Relaxed structures from a DFT study of these cases:
- a Si dangling bond (backed by three Si, a centre of the Pb family) with N in place of the Si near the interface of SiO2 on Si(001) (model 3)
- a Si dangling bond (backed by three Si, a centre of the Pb family) near the interface of SiO2 on Si(001) (model 3)

They can include metastable forms and reference structures, such as a clean host or a free molecule. Learned potentials proposed many of the starting structures, and made any amorphous part.

A periodic cell (H5NO69Si132), relaxed in HSE06:
207
Lattice="10.8886 0 0 0 10.8886 0 0.5359 0.1607 30.0152" pbc="T T T"
O 2.822 8.174 0.174
O 8.32 2.7 0.29
Si 4.407 4.125 0.636
Si 1.658 7.089 0.622
Si 3.937 9.3 0.649
Si 1.29 1.291 0.728
Si 7.245 1.561 0.805
Si 7.481 7.382 0.82
Si 9.161 9.119 0.776
Si 9.432 3.779 0.855
Si 2.837 5.415 1.878
Si 2.821 0.012 1.991
Si 8.34 5.515 2.018
Si 0.107 8.202 1.998
Si 5.592 8.207 1.976
Si 5.672 2.773 2.074
Si 8.308 10.848 2.133
Si 0.058 2.623 2.193
Si 4.235 1.368 3.349
Si 4.246 6.755 3.299
Si 1.514 4.077 3.351
Si 6.995 4.149 3.433
Si 9.742 6.781 3.415
Si 1.478 9.547 3.389
Si 6.862 9.554 3.445
Si 9.655 1.266 3.546
Si 2.88 2.724 4.724
Si 2.887 8.142 4.682
Si 8.307 8.156 4.727
Si 5.553 0.03 4.797
Si 8.317 2.728 4.795
Si 0.197 5.423 4.774
Si 5.583 5.459 4.761
Si 0.17 10.841 4.847
Si 1.536 1.359 6.131
Si 6.947 1.372 6.145
Si 4.242 4.075 6.111
Si 9.717 4.06 6.138
Si 1.561 6.797 6.109
Si 6.967 6.804 6.123
Si 4.217 9.499 6.115
Si 9.665 9.481 6.145
Si 0.178 2.7 7.511
Si 5.6 2.729 7.49
Si 2.905 5.437 7.49
Si 8.339 5.426 7.472
Si 0.173 8.132 7.472
Si 5.611 8.162 7.495
Si 2.877 10.87 7.485
Si 8.323 10.879 7.49
Si 4.246 1.353 8.83
Si 6.988 4.065 8.849
Si 9.721 6.766 8.833
Si 1.516 9.502 8.845
Si 9.693 1.333 8.872
Si 1.556 4.061 8.856
Si 4.271 6.783 8.876
Si 6.977 9.522 8.868
Si 2.925 2.707 10.224
Si 8.333 2.705 10.233
Si 0.191 5.411 10.202
Si 5.647 5.406 10.231
Si 8.372 8.13 10.187
Si 2.891 8.16 10.214
Si 5.598 10.906 10.195
Si 11.061 10.853 10.226
Si 1.562 1.332 11.56
Si 6.931 1.361 11.594
Si 4.308 4.034 11.623
Si 9.73 4.061 11.575
Si 1.565 6.749 11.571
Si 7.031 6.771 11.563
Si 9.721 9.461 11.587
Si 4.248 9.557 11.56
Si 5.648 8.178 12.829
Si 11.109 2.694 12.902
Si 2.97 5.435 12.946
Si 8.269 10.81 12.859
Si 8.388 5.415 12.958
Si 11.1 8.075 12.953
Si 2.899 10.895 12.979
Si 5.619 2.685 13.085
Si 9.661 1.282 14.102
Si 1.62 4.04 14.267
Si 4.354 6.885 14.254
Si 1.615 9.415 14.292
Si 6.926 9.48 14.289
Si 7.039 4.11 14.381
Si 9.735 6.759 14.366
Si 4.223 1.292 14.49
Si 10.961 10.733 15.422
Si 8.403 2.596 15.574
Si 0.332 5.432 15.633
Si 5.84 5.729 15.665
Si 8.312 8.151 15.657
Si 3.199 8.329 15.739
Si 3.089 2.934 15.793
Si 5.462 10.61 15.799
O 1.118 0.878 16.145
N 4.43 9.324 16.634
Si 10.163 3.654 16.793
Si 4.282 4.596 16.864
Si 9.452 9.725 16.904
Si 7.221 1.023 16.965
Si 1.963 6.646 16.965
Si 0.865 2.017 17.265
O 2.381 2.605 17.288
Si 6.915 7.155 17.277
O 3.093 5.571 17.452
O 8.364 10.835 17.452
Si 5.256 8.673 18.047
O 5.079 3.963 18.129
O 6.802 1.959 18.238
H 9.766 4.018 18.164
O 10.078 8.979 18.22
O 1.161 7.199 18.269
O 11.217 1.229 18.567
Si 6.375 3.384 18.876
O 7.6 4.457 18.879
O 9.607 6.438 18.901
O 5.734 9.989 18.914
Si 10.675 7.668 18.963
Si 8.037 6.021 19.123
O 4.466 7.753 19.175
Si 10.926 1.252 20.147
O 5.897 3.126 20.382
O 9.335 1.214 20.485
O 11.035 8.128 20.472
Si 5.577 10.454 20.471
O 4.624 0.845 20.674
O 0.683 2.611 20.694
O 7.851 6.283 20.728
Si 4.474 7.725 20.818
O 0.685 10.782 20.757
O 3.277 3.036 20.96
O 7.028 10.841 21.036
Si 4.719 2.376 21.185
O 3.008 7.274 21.322
O 4.896 9.223 21.276
O 1.587 4.982 21.407
Si 10.896 9.454 21.39
Si 8.525 0.245 21.51
O 5.512 6.715 21.539
Si 1.807 3.37 21.555
O 9.31 9.724 21.581
Si 6.937 6.151 22.063
Si 2.342 6.133 22.255
O 6.831 4.622 22.594
O 5.182 2.51 22.732
O 0.703 9.218 22.821
O 8.532 0.925 22.964
O 1.603 2.826 23.056
O 3.508 5.368 23.082
O 7.519 7.001 23.329
O 1.365 6.767 23.361
Si 6.134 3.524 23.566
H 1.985 3.285 23.807
Si 0.577 8.053 23.927
O 9.927 7.651 24.099
O 7.184 2.625 24.397
Si 8.021 1.242 24.451
Si 3.879 5.159 24.631
Si 8.478 7.231 24.624
O 5.249 4.323 24.658
O 7.113 10.875 24.96
O 2.668 4.282 25.276
O 4.057 6.591 25.331
O 1.177 8.544 25.33
O 9.311 1.482 25.404
O 8.637 5.859 25.49
O 7.931 8.43 25.581
H 2.703 10.526 25.726
O 5.412 8.853 25.769
Si 6.853 9.595 25.927
O 0.74 2.706 26.153
Si 4.511 7.676 26.44
Si 2.044 9.4 26.397
Si 10.119 2.249 26.575
Si 2.016 3.595 26.592
O 9.314 3.627 26.91
Si 8.94 5.212 26.948
O 3.179 8.395 27.018
O 3.138 2.663 27.284
O 5.324 4.155 27.424
O 6.923 10.191 27.44
O 1.059 9.978 27.544
O 1.616 4.775 27.607
O 10.181 6.018 27.647
O 5.354 6.841 27.557
O 10.278 1.175 27.791
O 5.354 1.444 27.778
O 7.598 5.407 27.823
Si 4.571 2.838 28.008
Si 6.016 5.462 28.108
Si 6.146 0.23 28.519
Si 10.986 10.802 28.548
Si 0.552 5.527 28.555
O 9.917 9.772 29.216
O 1.356 6.707 29.318
O 5.106 10.177 29.331
H 7.743 7.28 29.405
O 7.202 0.924 29.518
O 4.401 3.15 29.59
O 10.857 4.462 29.61
O 5.773 5.364 29.714
O 0.933 0.434 29.823
H 2.424 2.403 29.808

A periodic cell (H5NO69Si132, charge +1, net moment 1 μB), relaxed in HSE06:
207
Lattice="10.8886 0 0 0 10.8886 0 0.5359 0.1607 30.0152" pbc="T T T"
O 2.818 8.177 0.177
O 8.321 2.699 0.295
Si 4.404 4.123 0.62
Si 1.653 7.09 0.606
Si 3.936 9.303 0.637
Si 1.284 1.287 0.708
Si 7.244 1.559 0.792
Si 9.434 3.781 0.845
Si 7.475 7.379 0.806
Si 9.154 9.118 0.758
Si 2.836 5.417 1.875
Si 2.818 0.017 1.984
Si 8.335 5.517 2.015
Si 0.101 8.205 1.993
Si 5.59 8.206 1.972
Si 5.667 2.773 2.07
Si 8.309 10.846 2.131
Si 0.065 2.625 2.187
Si 4.233 1.368 3.34
Si 1.514 4.081 3.343
Si 4.242 6.758 3.288
Si 6.991 4.149 3.421
Si 9.739 6.783 3.407
Si 1.475 9.55 3.375
Si 6.861 9.554 3.437
Si 9.655 1.27 3.531
Si 2.878 2.726 4.724
Si 2.884 8.145 4.683
Si 8.305 8.158 4.729
Si 5.55 0.033 4.795
Si 8.314 2.731 4.795
Si 0.194 5.426 4.773
Si 5.581 5.464 4.761
Si 0.167 10.842 4.846
Si 1.535 1.36 6.124
Si 6.946 1.372 6.139
Si 4.242 4.077 6.103
Si 9.716 4.062 6.132
Si 1.559 6.797 6.103
Si 6.965 6.805 6.118
Si 4.217 9.501 6.109
Si 9.664 9.483 6.14
Si 0.176 2.702 7.516
Si 5.599 2.732 7.494
Si 2.903 5.439 7.494
Si 8.338 5.428 7.477
Si 0.172 8.133 7.477
Si 5.608 8.164 7.499
Si 2.876 10.871 7.489
Si 8.321 10.881 7.495
Si 4.246 1.355 8.827
Si 6.989 4.065 8.847
Si 9.722 6.766 8.833
Si 1.518 9.503 8.844
Si 9.693 1.334 8.871
Si 1.558 4.061 8.854
Si 4.271 6.782 8.874
Si 6.978 9.521 8.867
Si 2.925 2.709 10.232
Si 8.332 2.706 10.241
Si 0.192 5.413 10.21
Si 5.647 5.407 10.24
Si 8.371 8.13 10.196
Si 2.891 8.16 10.222
Si 5.598 10.908 10.201
Si 11.061 10.854 10.234
Si 1.563 1.331 11.563
Si 6.931 1.362 11.596
Si 4.311 4.033 11.627
Si 9.732 4.061 11.578
Si 1.568 6.748 11.575
Si 7.034 6.769 11.567
Si 9.724 9.459 11.591
Si 4.25 9.556 11.561
Si 5.649 8.178 12.84
Si 11.11 2.694 12.912
Si 8.269 10.809 12.865
Si 2.972 5.434 12.958
Si 8.391 5.415 12.97
Si 11.101 8.074 12.963
Si 2.901 10.895 12.987
Si 5.621 2.685 13.095
Si 9.661 1.28 14.105
Si 1.622 4.038 14.275
Si 4.359 6.88 14.26
Si 1.621 9.412 14.296
Si 6.932 9.478 14.294
Si 7.043 4.109 14.39
Si 9.739 6.756 14.375
Si 4.226 1.289 14.493
Si 10.965 10.732 15.428
Si 8.409 2.593 15.586
Si 0.336 5.429 15.647
Si 5.845 5.731 15.676
Si 8.317 8.15 15.667
Si 3.093 2.932 15.803
Si 3.203 8.327 15.751
Si 5.466 10.608 15.807
O 1.119 0.891 16.13
N 4.436 9.323 16.631
Si 10.167 3.652 16.807
Si 4.288 4.593 16.875
Si 9.46 9.723 16.916
Si 7.225 1.02 16.977
Si 1.967 6.644 16.981
Si 0.869 2.011 17.273
O 2.385 2.6 17.293
Si 6.92 7.155 17.287
O 3.097 5.567 17.457
O 8.368 10.831 17.455
O 5.086 3.955 18.133
Si 5.257 8.675 18.054
O 6.809 1.958 18.244
H 9.769 4.017 18.177
O 10.087 8.975 18.224
O 1.166 7.197 18.28
O 0.33 1.207 18.561
Si 6.382 3.382 18.887
O 7.606 4.457 18.875
O 9.612 6.437 18.902
O 5.733 9.995 18.909
Si 10.679 7.666 18.977
Si 8.044 6.017 19.132
O 4.466 7.752 19.173
Si 10.933 1.247 20.146
O 5.905 3.125 20.389
O 9.342 1.215 20.483
O 11.036 8.128 20.482
Si 5.581 10.458 20.471
O 4.628 0.847 20.673
O 0.697 2.613 20.667
O 7.855 6.28 20.732
Si 4.475 7.726 20.82
O 0.692 10.781 20.762
O 3.284 3.042 20.96
O 7.035 10.841 21.025
Si 4.722 2.377 21.191
O 3.008 7.279 21.32
O 4.903 9.222 21.271
O 1.59 4.986 21.396
Si 10.901 9.456 21.4
Si 8.529 0.249 21.509
Si 1.81 3.374 21.544
O 5.513 6.712 21.532
O 9.315 9.729 21.588
Si 6.935 6.15 22.066
Si 2.342 6.134 22.25
O 6.832 4.622 22.598
O 5.184 2.508 22.737
O 0.706 9.219 22.83
O 8.526 0.935 22.96
O 1.59 2.828 23.042
O 3.51 5.369 23.076
O 7.513 7.005 23.328
O 1.368 6.766 23.361
Si 6.133 3.525 23.571
H 1.975 3.285 23.794
Si 0.577 8.047 23.929
O 9.927 7.643 24.096
Si 8.018 1.245 24.449
O 7.183 2.629 24.407
Si 3.877 5.162 24.625
Si 8.477 7.231 24.62
O 5.247 4.325 24.661
O 7.111 10.876 24.957
O 2.665 4.284 25.27
O 4.052 6.592 25.331
O 1.17 8.533 25.339
O 9.307 1.477 25.406
O 8.629 5.857 25.489
O 7.933 8.429 25.581
H 2.695 10.523 25.719
O 5.412 8.854 25.768
Si 6.855 9.593 25.919
O 0.737 2.706 26.148
Si 4.509 7.677 26.436
Si 2.043 9.395 26.394
Si 10.116 2.249 26.569
Si 2.013 3.594 26.581
O 9.313 3.626 26.914
Si 8.935 5.211 26.942
O 3.181 8.398 27.022
O 3.133 2.662 27.278
O 5.322 4.154 27.425
O 6.925 10.189 27.436
O 1.616 4.771 27.605
O 10.175 6.018 27.645
O 5.351 6.843 27.558
O 1.064 9.976 27.551
O 10.28 1.18 27.793
O 5.353 1.446 27.778
O 7.598 5.405 27.828
Si 4.565 2.838 27.998
Si 6.015 5.464 28.099
Si 6.147 0.23 28.506
Si 0.549 5.528 28.541
Si 10.981 10.8 28.539
O 9.906 9.77 29.205
O 1.353 6.709 29.31
O 5.108 10.179 29.328
H 7.733 7.274 29.394
O 7.201 0.921 29.514
O 4.39 3.147 29.586
O 10.859 4.471 29.611
O 5.772 5.364 29.711
O 0.911 0.42 29.838
H 2.411 2.39 29.777
